Relaxed crystal structures

Zr3WN6 (Ibca), relaxed in r2SCAN:
{"group": "Ibca", "cell": {"a": 9.99, "b": 9.981, "c": 10.023}, "sites": [["Zr", "8b", 0.25, 0.25, 0.25], ["W", "8c", 0.4673, 0, 0.25], ["Zr", "8d", 0.25, 0.4717, 0], ["Zr", "8e", 0, 0.25, 0.4655], ["N", "16f", 0.4005, 0.1402, 0.3724], ["N", "16f", 0.3873, 0.4007, 0.1594], ["N", "16f", 0.1528, 0.3776, 0.3906]]}
